Relaxed structures from a DFT study of these cases:
- a layer of atomic H on the Si-terminated C54-TiSi2(111) surface; axes a < b < c, 10.3 H atoms/nm²
- subsurface interstitial H under the Si-terminated C54-TiSi2(111) surface; axes a < b < c
- inward diffusion of H at the Si-terminated C54-TiSi2(111) surface; axes a < b < c
- outward diffusion of H at the Si-terminated C54-TiSi2(111) surface; axes a < b < c
- the transition state for diffusion of H into the Si-terminated C54-TiSi2(111) surface; axes a < b < c

They can include metastable forms, forms that only their symmetry keeps from distorting, and reference structures, such as a clean host or a free molecule. Many lattices were held, and may come from another functional. Learned potentials proposed many of the starting structures, and made any amorphous part.

A slab (7 H, 36 Si and 18 Ti atoms), relaxed in rev-vdW-DF2 with the first 15 atoms held:
61
Lattice="7.6399 0 0 -3.5942 8.9087 0 0 0 24.4" pbc="T T F"
Si 1.923 2.756 5.5
Si -1.822 5.725 5.5
Si 2.073 8.695 5.5
Si 4.988 2.775 6.434
Si 1.243 5.744 6.434
Si -2.502 8.714 6.434
Ti 3.425 0.784 6.756
Ti -0.319 3.754 6.756
Ti 3.576 6.724 6.756
Ti 6.49 0.804 7.689
Ti 2.746 3.773 7.689
Ti -0.999 6.743 7.689
Si 1.183 1.783 8.011
Si 5.079 4.752 8.011
Si 1.334 7.722 8.011
Si 4.264 1.825 8.927
Si 0.514 4.798 8.931
Si 4.409 7.773 8.926
Si -1.104 2.86 9.211
Si 2.791 5.84 9.201
Si -0.948 8.801 9.207
Si 1.951 2.842 10.137
Si -1.79 5.818 10.139
Si 2.096 8.801 10.149
Ti 0.386 0.866 10.509
Ti 4.278 3.84 10.496
Ti 0.539 6.805 10.519
Ti 3.444 0.901 11.43
Ti -0.299 3.87 11.421
Ti 3.595 6.842 11.427
Si 5.785 1.863 11.72
Si 2.025 4.818 11.654
Si -1.717 7.775 11.684
Si 1.228 1.932 12.677
Si 5.152 4.879 12.67
Si 1.404 7.845 12.69
Si 3.518 2.953 12.943
Si -0.213 5.913 12.996
Si 3.674 8.895 12.992
Si 2.891 5.808 13.693
Si -0.86 8.797 13.713
Si -1.075 2.943 13.808
Ti 5.006 0.968 14.267
Ti 1.251 3.921 14.296
Ti -2.488 6.902 14.311
Ti 0.347 1.054 15.219
Ti 4.306 3.906 15.174
Ti 0.498 6.863 15.27
Si 2.768 2.007 15.399
Si -1.025 4.852 15.498
Si 2.855 7.997 15.467
H 0.997 2.706 15.865
Si 2.57 5.607 16.02
Si -1.228 8.593 16.05
Si 6.092 2.408 16.396
H 3.421 2.919 16.574
H 3.595 8.903 16.641
H 3.92 5.074 16.708
H -0.299 5.771 16.653
H 0.121 8.05 16.758
H 5.643 2.088 17.817

A slab (7 H, 36 Si and 18 Ti atoms), relaxed in rev-vdW-DF2 with the first 15 atoms held:
61
Lattice="7.6399 0 0 -3.5942 8.9087 0 0 0 24.4" pbc="T T F"
Si 1.923 2.756 5.5
Si -1.822 5.725 5.5
Si 2.073 8.695 5.5
Si 4.988 2.775 6.434
Si 1.243 5.744 6.434
Si -2.502 8.714 6.434
Ti 3.425 0.784 6.756
Ti -0.319 3.754 6.756
Ti 3.576 6.724 6.756
Ti 6.49 0.804 7.689
Ti 2.746 3.773 7.689
Ti -0.999 6.743 7.689
Si 1.183 1.783 8.011
Si 5.079 4.752 8.011
Si 1.334 7.722 8.011
Si 4.266 1.829 8.928
Si 0.52 4.797 8.927
Si 4.409 7.775 8.925
Si -1.099 2.866 9.206
Si 2.796 5.84 9.203
Si -0.949 8.808 9.2
Si 1.953 2.848 10.137
Si -1.79 5.812 10.135
Si 2.098 8.797 10.142
Ti 0.385 0.868 10.519
Ti 4.286 3.836 10.51
Ti 0.535 6.802 10.511
Ti 3.444 0.901 11.427
Ti -0.303 3.871 11.431
Ti 3.594 6.845 11.435
Si 5.78 1.842 11.704
Si 2.033 4.808 11.668
Si -1.717 7.776 11.657
Si 1.249 1.933 12.671
Si 5.139 4.898 12.669
Si 1.404 7.844 12.663
Si 3.523 2.966 12.949
Si -0.221 5.933 12.966
Si 3.676 8.907 12.992
Si 2.86 5.852 13.718
Si -0.876 8.792 13.694
Si -1.04 2.893 13.786
Ti 4.994 0.946 14.244
Ti 1.25 3.943 14.258
Ti -2.505 6.919 14.283
Ti 4.259 3.918 15.222
Ti 0.371 0.996 15.262
Ti 0.496 6.862 15.258
Si 2.763 1.98 15.364
Si -1.055 4.93 15.396
Si 2.812 7.956 15.403
H 1.173 2.657 15.757
Si 2.482 5.541 16.048
Si -1.224 8.553 16.029
Si 6.026 2.437 16.099
H 3.333 2.901 16.572
H -0.346 5.775 16.613
H 3.639 8.704 16.591
H 3.923 5.176 16.671
H 0.085 8.002 16.786
H -0.341 1.895 16.884

A slab (7 H, 36 Si and 18 Ti atoms), relaxed in rev-vdW-DF2 with the first 15 atoms held:
61
Lattice="7.6399 0 0 -3.5942 8.9087 0 0 0 24.4" pbc="T T F"
Si 1.923 2.756 5.5
Si -1.822 5.725 5.5
Si 2.073 8.695 5.5
Si 4.988 2.775 6.434
Si 1.243 5.744 6.434
Si -2.502 8.714 6.434
Ti 3.425 0.784 6.756
Ti -0.319 3.754 6.756
Ti 3.576 6.724 6.756
Ti 6.49 0.804 7.689
Ti 2.746 3.773 7.689
Ti -0.999 6.743 7.689
Si 1.183 1.783 8.011
Si 5.079 4.752 8.011
Si 1.334 7.722 8.011
Si 4.256 1.825 8.931
Si 0.512 4.797 8.927
Si 4.406 7.762 8.932
Si -1.107 2.865 9.207
Si 2.791 5.825 9.213
Si -0.959 8.796 9.213
Si 1.948 2.856 10.149
Si 2.107 8.782 10.136
Si -1.801 5.829 10.15
Ti 0.39 0.868 10.501
Ti 4.28 3.837 10.505
Ti 0.536 6.806 10.501
Ti 3.451 0.883 11.425
Ti -0.304 3.882 11.425
Ti 3.595 6.835 11.411
Si 5.775 1.845 11.685
Si 2.041 4.824 11.727
Si -1.709 7.802 11.726
Si 1.254 1.905 12.681
Si 5.109 4.882 12.693
Si 1.396 7.849 12.683
Si 3.511 2.93 12.97
Si -0.233 5.909 13.003
Si 3.69 8.862 12.972
Si -1.02 2.899 13.689
Si 2.801 5.89 13.806
Si -0.89 8.845 13.828
Ti 5.043 0.974 14.25
Ti -2.523 6.869 14.343
Ti 1.265 3.904 14.353
Ti 0.458 0.973 15.16
Ti 4.259 3.907 15.184
Ti 0.563 6.944 15.188
Si 2.838 1.86 15.504
Si -1.043 5.065 15.489
Si 2.909 7.944 15.496
H 1.218 2.547 15.826
Si 6.411 2.705 16.044
Si 2.767 5.682 16.371
Si -1.528 8.254 16.442
H 7.241 0.071 16.598
H 3.324 3.011 16.6
H -0.049 5.755 16.596
H 0.06 8.212 16.573
H -1.886 7.779 17.83
H 2.569 5.598 17.879

A slab (7 H, 36 Si and 18 Ti atoms), relaxed in rev-vdW-DF2 with the first 15 atoms held:
61
Lattice="7.6399 0 0 -3.5942 8.9087 0 0 0 24.4" pbc="T T F"
Si 1.923 2.756 5.5
Si -1.822 5.725 5.5
Si 2.073 8.695 5.5
Si 4.988 2.775 6.434
Si 1.243 5.744 6.434
Si -2.502 8.714 6.434
Ti 3.425 0.784 6.756
Ti -0.319 3.754 6.756
Ti 3.576 6.724 6.756
Ti 6.49 0.804 7.689
Ti 2.746 3.773 7.689
Ti -0.999 6.743 7.689
Si 1.183 1.783 8.011
Si 5.079 4.752 8.011
Si 1.334 7.722 8.011
Si 4.26 1.824 8.928
Si 0.516 4.806 8.925
Si 4.411 7.77 8.928
Si -1.103 2.868 9.204
Si 2.796 5.84 9.202
Si -0.951 8.798 9.219
Si 1.951 2.841 10.133
Si 2.107 8.784 10.136
Si -1.802 5.84 10.152
Ti 0.39 0.865 10.507
Ti 4.277 3.839 10.493
Ti 0.536 6.811 10.505
Ti 3.445 0.881 11.443
Ti -0.298 3.874 11.429
Ti 3.592 6.842 11.431
Si 5.774 1.839 11.665
Si 2.034 4.811 11.669
Si -1.71 7.8 11.742
Si 1.247 1.911 12.676
Si 5.14 4.871 12.671
Si 1.397 7.857 12.68
Si 3.526 2.963 12.924
Si -0.219 5.928 12.987
Si 3.701 8.886 13.006
Si -1.042 2.901 13.679
Si 2.804 5.867 13.718
Si -0.88 8.824 13.893
Ti 5.036 0.982 14.226
Ti 1.227 3.937 14.282
Ti -2.525 6.865 14.308
Ti 0.505 0.983 15.232
Ti 4.327 3.923 15.157
Ti 0.551 6.946 15.219
Si 2.82 2.042 15.252
Si -1.035 5.06 15.446
Si 2.872 8.048 15.477
H 1.193 2.607 15.843
Si 6.433 2.691 16.03
Si 2.799 5.732 16.087
H 3.391 2.933 16.507
Si -1.683 7.832 16.49
H 7.134 0.107 16.624
H -0.076 5.725 16.595
H 1.683 0.527 16.683
H -0.113 8.078 16.658
H -2.065 7.379 17.87

A slab (7 H, 36 Si and 18 Ti atoms), relaxed in rev-vdW-DF2 with the first 15 atoms held:
61
Lattice="7.6399 0 0 -3.5942 8.9087 0 0 0 24.4" pbc="T T F"
Si 1.923 2.756 5.5
Si -1.822 5.725 5.5
Si 2.073 8.695 5.5
Si 4.988 2.775 6.434
Si 1.243 5.744 6.434
Si -2.502 8.714 6.434
Ti 3.425 0.784 6.756
Ti -0.319 3.754 6.756
Ti 3.576 6.724 6.756
Ti 6.49 0.804 7.689
Ti 2.746 3.773 7.689
Ti -0.999 6.743 7.689
Si 1.183 1.783 8.011
Si 5.079 4.752 8.011
Si 1.334 7.722 8.011
Si 4.26 1.825 8.931
Si 0.513 4.802 8.926
Si 4.409 7.767 8.928
Si -1.108 2.865 9.203
Si 2.793 5.833 9.211
Si -0.951 8.791 9.215
Si 1.953 2.848 10.138
Si 2.104 8.788 10.134
Si -1.805 5.835 10.158
Ti 0.391 0.869 10.504
Ti 4.279 3.841 10.507
Ti 0.536 6.797 10.512
Ti 3.451 0.894 11.417
Ti -0.302 3.881 11.414
Ti 3.598 6.842 11.426
Si 5.785 1.846 11.699
Si 2.035 4.806 11.704
Si -1.702 7.805 11.744
Si 1.232 1.926 12.689
Si 5.118 4.883 12.706
Si 1.385 7.843 12.689
Si 3.501 2.933 12.968
Si -0.246 5.902 13.024
Si 3.682 8.888 12.99
Si -1.046 2.967 13.691
Si 2.821 5.895 13.736
Si -0.887 8.873 13.834
Ti 5.044 0.981 14.207
Ti 1.262 3.949 14.338
Ti -2.491 6.905 14.351
Ti 4.333 3.89 15.15
Ti 0.583 6.973 15.143
Ti 0.495 1.025 15.17
Si 2.863 1.887 15.492
Si 2.892 8.103 15.512
H 1.268 2.618 15.79
H 0.293 5.202 15.824
Si 6.376 2.68 15.995
Si -1.352 5.346 16.119
Si 2.958 5.817 16.11
Si -1.522 8.244 16.458
H 7.25 0.131 16.64
H 3.4 2.985 16.584
H 0.06 8.196 16.584
H -1.187 5.415 17.619
H -1.871 7.887 17.883

A slab (7 H, 36 Si and 18 Ti atoms), relaxed in rev-vdW-DF2 with the first 15 atoms held:
61
Lattice="7.6399 0 0 -3.5942 8.9087 0 0 0 24.4" pbc="T T F"
Si 1.923 2.756 5.5
Si -1.822 5.725 5.5
Si 2.073 8.695 5.5
Si 4.988 2.775 6.434
Si 1.243 5.744 6.434
Si -2.502 8.714 6.434
Ti 3.425 0.784 6.756
Ti -0.319 3.754 6.756
Ti 3.576 6.724 6.756
Ti 6.49 0.804 7.689
Ti 2.746 3.773 7.689
Ti -0.999 6.743 7.689
Si 1.183 1.783 8.011
Si 5.079 4.752 8.011
Si 1.334 7.722 8.011
Si 4.261 1.824 8.929
Si 0.512 4.807 8.924
Si 4.411 7.767 8.927
Si -1.105 2.869 9.207
Si 2.795 5.834 9.208
Si -0.954 8.796 9.212
Si 1.957 2.842 10.136
Si 2.105 8.785 10.133
Si -1.801 5.834 10.155
Ti 0.389 0.872 10.493
Ti 4.278 3.835 10.504
Ti 0.537 6.807 10.509
Ti 3.449 0.886 11.424
Ti -0.303 3.883 11.435
Ti 3.59 6.835 11.435
Si 5.777 1.842 11.671
Si 2.03 4.805 11.675
Si -1.709 7.802 11.73
Si 1.255 1.922 12.669
Si 5.126 4.863 12.684
Si 1.397 7.854 12.692
Si 3.521 2.929 12.968
Si -0.226 5.923 13.021
Si 3.693 8.892 12.957
Si -1.035 2.908 13.691
Si 2.817 5.845 13.721
Si -0.908 8.865 13.842
Ti 5.035 0.98 14.234
Ti 1.243 3.921 14.319
Ti -2.502 6.872 14.295
Ti 0.475 1.01 15.148
Ti 4.287 3.9 15.188
Ti 0.541 7.015 15.217
Si 2.837 1.892 15.483
Si -1.058 5.081 15.491
Si 2.975 8.032 15.451
H 1.342 8.688 15.742
H 1.243 2.573 15.818
Si 6.424 2.71 16.048
Si 2.807 5.772 16.108
Si -1.699 8.152 16.446
H 7.188 0.131 16.593
H 3.362 2.965 16.605
H -0.064 5.747 16.59
H -0.147 8.069 16.708
H -2.134 7.629 17.794

A slab (7 H, 36 Si and 18 Ti atoms), relaxed in rev-vdW-DF2 with the first 15 atoms held:
61
Lattice="7.6399 0 0 -3.5942 8.9087 0 0 0 24.4" pbc="T T F"
Si 1.923 2.756 5.5
Si -1.822 5.725 5.5
Si 2.073 8.695 5.5
Si 4.988 2.775 6.434
Si 1.243 5.744 6.434
Si -2.502 8.714 6.434
Ti 3.425 0.784 6.756
Ti -0.319 3.754 6.756
Ti 3.576 6.724 6.756
Ti 6.49 0.804 7.689
Ti 2.746 3.773 7.689
Ti -0.999 6.743 7.689
Si 1.183 1.783 8.011
Si 5.079 4.752 8.011
Si 1.334 7.722 8.011
Si 4.257 1.824 8.932
Si 0.514 4.804 8.928
Si 4.408 7.766 8.929
Si -1.108 2.867 9.207
Si 2.794 5.832 9.205
Si -0.956 8.793 9.22
Si 1.954 2.845 10.135
Si 2.104 8.783 10.133
Si -1.803 5.837 10.155
Ti 0.388 0.866 10.494
Ti 4.281 3.839 10.504
Ti 0.537 6.806 10.514
Ti 3.452 0.881 11.431
Ti -0.302 3.881 11.424
Ti 3.585 6.843 11.422
Si 5.779 1.844 11.677
Si 2.035 4.803 11.69
Si -1.712 7.806 11.752
Si 1.263 1.897 12.669
Si 5.126 4.886 12.692
Si 1.402 7.855 12.691
Si 3.523 2.936 12.962
Si -0.22 5.924 12.991
Si 3.695 8.883 12.978
Si -1.017 2.896 13.688
Si 2.82 5.878 13.724
Si -0.892 8.837 13.88
Ti 5.03 0.997 14.236
Ti 1.257 3.913 14.288
Ti -2.51 6.87 14.435
Ti 0.475 1.022 15.145
Ti 4.297 3.888 15.186
Ti 0.573 6.943 15.202
Si -0.986 5.01 15.421
Si 2.827 1.917 15.473
Si 2.862 8.09 15.466
H 1.222 2.591 15.814
Si 6.407 2.672 16.054
Si 2.805 5.75 16.088
H -2.358 6.859 16.286
Si -1.66 8.307 16.544
H 7.302 0.092 16.599
H 3.336 3.018 16.591
H -0.125 5.761 16.582
H -0.083 8.12 16.586
H -1.877 8.155 18.03

A slab (7 H, 36 Si and 18 Ti atoms), relaxed in rev-vdW-DF2 with the first 15 atoms held:
61
Lattice="7.6399 0 0 -3.5942 8.9087 0 0 0 24.4" pbc="T T F"
Si 1.923 2.756 5.5
Si -1.822 5.725 5.5
Si 2.073 8.695 5.5
Si 4.988 2.775 6.434
Si 1.243 5.744 6.434
Si -2.502 8.714 6.434
Ti 3.425 0.784 6.756
Ti -0.319 3.754 6.756
Ti 3.576 6.724 6.756
Ti 6.49 0.804 7.689
Ti 2.746 3.773 7.689
Ti -0.999 6.743 7.689
Si 1.183 1.783 8.011
Si 5.079 4.752 8.011
Si 1.334 7.722 8.011
Si 4.261 1.824 8.93
Si 0.511 4.808 8.925
Si 4.413 7.766 8.93
Si -1.104 2.869 9.208
Si 2.795 5.835 9.201
Si -0.952 8.8 9.215
Si 1.954 2.84 10.134
Si 2.102 8.785 10.132
Si -1.802 5.84 10.156
Ti 0.39 0.87 10.497
Ti 4.278 3.836 10.5
Ti 0.536 6.811 10.507
Ti 3.44 0.883 11.438
Ti -0.302 3.874 11.439
Ti 3.586 6.834 11.427
Si 5.776 1.834 11.673
Si 2.025 4.809 11.669
Si -1.712 7.801 11.742
Si 1.232 1.914 12.678
Si 5.152 4.853 12.683
Si 1.393 7.861 12.685
Si 3.528 2.953 12.939
Si -0.223 5.933 13.011
Si 3.691 8.888 12.956
Si -1.066 2.895 13.7
Si 2.843 5.835 13.705
Si -0.908 8.837 13.885
Ti 5.009 0.971 14.24
Ti 1.215 3.952 14.292
Ti -2.504 6.861 14.28
Ti 0.483 0.936 15.2
Ti 4.327 3.918 15.171
Ti 0.542 7.009 15.231
Si 2.745 2.086 15.283
Si 2.947 7.978 15.398
Si -1.04 5.078 15.482
H 1.273 8.678 15.754
Si -1.064 2.752 16.056
Si 2.748 5.706 16.089
H 7.05 0.107 16.547
H 3.496 2.852 16.539
Si -1.796 7.805 16.498
H -0.056 5.748 16.596
H 1.637 0.522 16.673
H -0.241 7.95 16.749
H -2.213 7.354 17.867

A slab (7 H, 36 Si and 18 Ti atoms), relaxed in rev-vdW-DF2 with the first 15 atoms held:
61
Lattice="7.6399 0 0 -3.5942 8.9087 0 0 0 24.4" pbc="T T F"
Si 1.923 2.756 5.5
Si -1.822 5.725 5.5
Si 2.073 8.695 5.5
Si 4.988 2.775 6.434
Si 1.243 5.744 6.434
Si -2.502 8.714 6.434
Ti 3.425 0.784 6.756
Ti -0.319 3.754 6.756
Ti 3.576 6.724 6.756
Ti 6.49 0.804 7.689
Ti 2.746 3.773 7.689
Ti -0.999 6.743 7.689
Si 1.183 1.783 8.011
Si 5.079 4.752 8.011
Si 1.334 7.722 8.011
Si 4.259 1.827 8.928
Si 0.514 4.803 8.925
Si 4.413 7.764 8.93
Si -1.102 2.868 9.204
Si 2.795 5.836 9.198
Si -0.951 8.799 9.219
Si 1.951 2.841 10.138
Si 2.103 8.783 10.136
Si -1.804 5.843 10.152
Ti 0.386 0.867 10.501
Ti 4.277 3.837 10.504
Ti 0.535 6.809 10.505
Ti 3.441 0.889 11.446
Ti -0.303 3.871 11.432
Ti 3.592 6.836 11.418
Si 5.773 1.836 11.668
Si 2.025 4.809 11.674
Si -1.711 7.802 11.743
Si 1.225 1.912 12.668
Si 5.15 4.867 12.687
Si 1.381 7.876 12.666
Si 3.518 2.959 12.951
Si -0.224 5.933 12.992
Si 3.679 8.89 12.963
Si -1.077 2.897 13.694
Si 2.85 5.85 13.704
Si -0.875 8.825 13.904
Ti 5.011 0.976 14.234
Ti 1.214 3.95 14.292
Ti -2.517 6.906 14.263
Ti 0.458 0.907 15.227
Si 2.724 2.053 15.233
Ti 4.319 3.911 15.197
Ti 0.53 6.929 15.239
Si 2.87 7.977 15.424
Si -1.072 5.081 15.451
Si -1.037 2.756 16.047
Si 2.601 5.61 16.025
H 3.604 2.648 16.477
Si -1.721 7.832 16.477
H 7.073 0.076 16.59
H -0.188 5.795 16.625
H 1.637 0.534 16.689
H -0.145 8.083 16.653
H 3.807 4.866 16.818
H -2.101 7.349 17.848

A slab (7 H, 36 Si and 18 Ti atoms), relaxed in rev-vdW-DF2 with the first 15 atoms held:
61
Lattice="7.6399 0 0 -3.5942 8.9087 0 0 0 24.4" pbc="T T F"
Si 1.923 2.756 5.5
Si -1.822 5.725 5.5
Si 2.073 8.695 5.5
Si 4.988 2.775 6.434
Si 1.243 5.744 6.434
Si -2.502 8.714 6.434
Ti 3.425 0.784 6.756
Ti -0.319 3.754 6.756
Ti 3.576 6.724 6.756
Ti 6.49 0.804 7.689
Ti 2.746 3.773 7.689
Ti -0.999 6.743 7.689
Si 1.183 1.783 8.011
Si 5.079 4.752 8.011
Si 1.334 7.722 8.011
Si 4.261 1.825 8.93
Si 0.513 4.804 8.927
Si 4.41 7.767 8.928
Si -1.106 2.866 9.2
Si 2.793 5.834 9.207
Si -0.949 8.795 9.22
Si 1.952 2.846 10.133
Si 2.106 8.785 10.131
Si -1.805 5.843 10.155
Ti 0.395 0.865 10.509
Ti 4.281 3.843 10.499
Ti 0.535 6.805 10.511
Ti 3.443 0.887 11.432
Ti -0.299 3.873 11.411
Ti 3.596 6.841 11.421
Si 5.783 1.835 11.685
Si 2.033 4.808 11.7
Si -1.703 7.802 11.762
Si 1.22 1.92 12.694
Si 5.14 4.881 12.694
Si 1.394 7.853 12.691
Si 3.524 2.959 12.924
Si -0.236 5.91 13.003
Si 3.691 8.883 12.999
Si -1.065 2.952 13.668
Si 2.828 5.902 13.724
Si -0.873 8.836 13.892
Ti 5.026 0.988 14.225
Ti 1.226 3.981 14.33
Ti -2.487 6.876 14.354
Ti 4.363 3.902 15.119
Ti 0.594 6.956 15.143
Ti 0.517 0.944 15.226
Si 2.756 2.091 15.256
Si 2.879 8.068 15.477
H 0.355 5.177 15.774
Si 6.522 2.714 15.973
Si -1.304 5.266 16.071
Si 2.929 5.761 16.097
H 3.559 2.822 16.503
Si -1.609 7.927 16.512
H 7.156 0.102 16.632
H 1.81 0.694 16.605
H -0.031 8.096 16.642
H -1.095 5.358 17.567
H -1.984 7.614 17.931

A slab (7 H, 36 Si and 18 Ti atoms), relaxed in rev-vdW-DF2 with the first 15 atoms held:
61
Lattice="7.6399 0 0 -3.5942 8.9087 0 0 0 24.4" pbc="T T F"
Si 1.923 2.756 5.5
Si -1.822 5.725 5.5
Si 2.073 8.695 5.5
Si 4.988 2.775 6.434
Si 1.243 5.744 6.434
Si -2.502 8.714 6.434
Ti 3.425 0.784 6.756
Ti -0.319 3.754 6.756
Ti 3.576 6.724 6.756
Ti 6.49 0.804 7.689
Ti 2.746 3.773 7.689
Ti -0.999 6.743 7.689
Si 1.183 1.783 8.011
Si 5.079 4.752 8.011
Si 1.334 7.722 8.011
Si 4.258 1.827 8.928
Si 0.514 4.803 8.928
Si 4.41 7.766 8.929
Si -1.102 2.867 9.205
Si 2.796 5.836 9.201
Si -0.951 8.802 9.217
Si 1.95 2.844 10.135
Si 2.105 8.785 10.134
Si -1.802 5.838 10.151
Ti 0.39 0.864 10.502
Ti 4.278 3.838 10.502
Ti 0.535 6.813 10.502
Ti 3.444 0.89 11.443
Ti -0.299 3.869 11.43
Ti 3.592 6.839 11.424
Si 5.773 1.837 11.668
Si 2.03 4.809 11.681
Si -1.708 7.804 11.732
Si 1.237 1.898 12.673
Si 5.154 4.873 12.684
Si 1.391 7.864 12.676
Si 3.53 2.967 12.949
Si -0.214 5.931 12.962
Si 3.689 8.886 12.979
Si -1.05 2.884 13.696
Si 2.818 5.882 13.714
Si -0.884 8.829 13.883
Ti 5.014 0.977 14.238
Ti 1.24 3.938 14.263
Ti -2.511 6.865 14.329
Ti 0.478 0.919 15.229
Ti 4.34 3.962 15.167
Ti 0.518 6.955 15.214
Si 2.754 2.076 15.269
Si -0.946 5.011 15.422
Si 2.85 8.005 15.452
H 5.005 5.615 15.861
Si -1.066 2.73 16.069
Si 2.599 5.627 16.077
H 3.538 2.809 16.517
Si -1.66 7.887 16.492
H 7.103 0.068 16.611
H -0.204 5.825 16.622
H -0.086 8.151 16.624
H 1.682 0.582 16.682
H -2.021 7.413 17.871

A slab (7 H, 36 Si and 18 Ti atoms), relaxed in rev-vdW-DF2 with the first 15 atoms held:
61
Lattice="7.6399 0 0 -3.5942 8.9087 0 0 0 24.4" pbc="T T F"
Si 1.923 2.756 5.5
Si -1.822 5.725 5.5
Si 2.073 8.695 5.5
Si 4.988 2.775 6.434
Si 1.243 5.744 6.434
Si -2.502 8.714 6.434
Ti 3.425 0.784 6.756
Ti -0.319 3.754 6.756
Ti 3.576 6.724 6.756
Ti 6.49 0.804 7.689
Ti 2.746 3.773 7.689
Ti -0.999 6.743 7.689
Si 1.183 1.783 8.011
Si 5.079 4.752 8.011
Si 1.334 7.722 8.011
Si 4.261 1.826 8.927
Si 0.517 4.807 8.928
Si 4.413 7.77 8.925
Si -1.102 2.872 9.205
Si 2.799 5.838 9.201
Si -0.947 8.8 9.214
Si 1.954 2.838 10.13
Si -1.808 5.839 10.149
Si 2.106 8.788 10.131
Ti 0.389 0.868 10.504
Ti 4.278 3.831 10.505
Ti 0.54 6.809 10.522
Ti 3.445 0.894 11.434
Ti -0.302 3.871 11.433
Ti 3.585 6.831 11.432
Si 5.78 1.834 11.675
Si 2.034 4.796 11.659
Si -1.726 7.835 11.722
Si 1.23 1.909 12.677
Si 5.159 4.808 12.702
Si 1.417 7.91 12.659
Si 3.521 2.937 12.95
Si -0.344 6.024 12.887
Si 3.707 8.876 12.988
Si -1.054 2.897 13.706
Si 2.961 5.767 13.722
H 1.078 5.714 13.888
Si -0.87 8.845 13.89
Ti 5.024 0.982 14.255
Ti 1.23 3.938 14.298
Ti -2.471 6.875 14.301
Ti 0.489 0.914 15.225
Ti 4.331 3.896 15.18
Ti 0.527 6.933 15.21
Si 2.747 2.061 15.289
Si 2.867 8.016 15.443
Si -1.052 5.058 15.524
Si -1.047 2.729 16.06
Si 2.828 5.726 16.122
H 3.507 2.795 16.545
Si -1.663 7.859 16.496
H 7.131 0.067 16.603
H -0.074 5.756 16.639
H 1.715 0.582 16.655
H -0.093 8.108 16.65
H -2.042 7.419 17.879

A slab (7 H, 36 Si and 18 Ti atoms), relaxed in rev-vdW-DF2 with the first 15 atoms held:
61
Lattice="7.6399 0 0 -3.5942 8.9087 0 0 0 24.4" pbc="T T F"
Si 1.923 2.756 5.5
Si -1.822 5.725 5.5
Si 2.073 8.695 5.5
Si 4.988 2.775 6.434
Si 1.243 5.744 6.434
Si -2.502 8.714 6.434
Ti 3.425 0.784 6.756
Ti -0.319 3.754 6.756
Ti 3.576 6.724 6.756
Ti 6.49 0.804 7.689
Ti 2.746 3.773 7.689
Ti -0.999 6.743 7.689
Si 1.183 1.783 8.011
Si 5.079 4.752 8.011
Si 1.334 7.722 8.011
Si 4.261 1.823 8.926
Si 0.514 4.806 8.929
Si 4.413 7.77 8.928
Si -1.099 2.869 9.208
Si 2.794 5.839 9.202
Si -0.948 8.802 9.221
Si 1.948 2.843 10.133
Si -1.801 5.85 10.128
Si 2.109 8.784 10.134
Ti 0.394 0.865 10.51
Ti 4.273 3.833 10.488
Ti 0.538 6.811 10.515
Ti 3.446 0.896 11.447
Ti -0.3 3.872 11.442
Ti 3.592 6.838 11.429
Si 5.775 1.838 11.664
Si 2.035 4.8 11.682
Si -1.703 7.804 11.74
Si 5.155 4.919 12.574
Si 1.253 1.912 12.681
Si 1.411 7.876 12.678
Si 3.556 2.98 12.953
Si -0.193 5.939 12.98
Si 3.705 8.884 12.985
Si -1.023 2.846 13.697
Si 2.787 5.89 13.722
Si -0.866 8.818 13.888
Ti 5.019 0.979 14.252
Ti 1.214 3.948 14.31
Ti -2.501 6.859 14.321
H 5.508 5.065 14.394
Ti 0.494 0.914 15.227
Ti 4.333 3.89 15.209
Ti 0.562 6.959 15.23
Si 2.741 2.063 15.264
Si 2.873 8.032 15.47
Si -0.893 5.057 15.685
Si -1.04 2.736 16.061
Si 2.788 5.702 16.083
H 3.505 2.774 16.541
Si -1.673 7.874 16.494
H 7.138 0.085 16.622
H -0.1 8.149 16.611
H 1.708 0.598 16.658
H 0.001 5.891 16.772
H -2.02 7.441 17.889

A slab (7 H, 36 Si and 18 Ti atoms), relaxed in rev-vdW-DF2 with the first 15 atoms held:
61
Lattice="7.6399 0 0 -3.5942 8.9087 0 0 0 24.4" pbc="T T F"
Si 1.923 2.756 5.5
Si -1.822 5.725 5.5
Si 2.073 8.695 5.5
Si 4.988 2.775 6.434
Si 1.243 5.744 6.434
Si -2.502 8.714 6.434
Ti 3.425 0.784 6.756
Ti -0.319 3.754 6.756
Ti 3.576 6.724 6.756
Ti 6.49 0.804 7.689
Ti 2.746 3.773 7.689
Ti -0.999 6.743 7.689
Si 1.183 1.783 8.011
Si 5.079 4.752 8.011
Si 1.334 7.722 8.011
Si 4.268 1.837 8.928
Si 0.52 4.806 8.925
Si 4.414 7.772 8.919
Si -1.096 2.868 9.209
Si 2.8 5.838 9.207
Si -0.938 8.822 9.183
Si 1.947 2.846 10.135
Si -1.788 5.812 10.127
Si 2.102 8.784 10.135
Ti 0.386 0.86 10.511
Ti 4.28 3.833 10.519
Ti 0.531 6.805 10.514
Ti 3.456 0.898 11.435
Ti -0.308 3.875 11.443
Ti 3.601 6.839 11.439
Si -1.675 7.875 11.582
Si 5.778 1.829 11.684
Si 2.037 4.797 11.694
H -2.492 6.631 12.479
Si 1.229 1.898 12.681
Si 1.392 7.853 12.69
Si 5.172 4.73 12.759
Si 3.486 2.943 12.958
Si -0.173 5.894 13.014
Si 3.664 8.894 13
Si -1.027 2.85 13.722
Si 2.786 5.861 13.745
Si -0.882 8.8 13.856
Ti 5.015 0.963 14.253
Ti 1.229 3.92 14.306
Ti -2.532 6.833 14.325
Ti 0.494 0.914 15.228
Ti 4.346 3.897 15.181
Ti 0.559 6.941 15.219
Si 2.758 2.053 15.28
Si -1.016 5.056 15.488
Si 2.869 8.02 15.483
Si -1.043 2.735 16.079
Si 2.79 5.694 16.108
H 3.522 2.789 16.533
Si -1.654 7.854 16.487
H 7.132 0.087 16.626
H -0.065 5.761 16.62
H -0.085 8.112 16.632
H 1.718 0.57 16.658
H -2.032 7.399 17.866
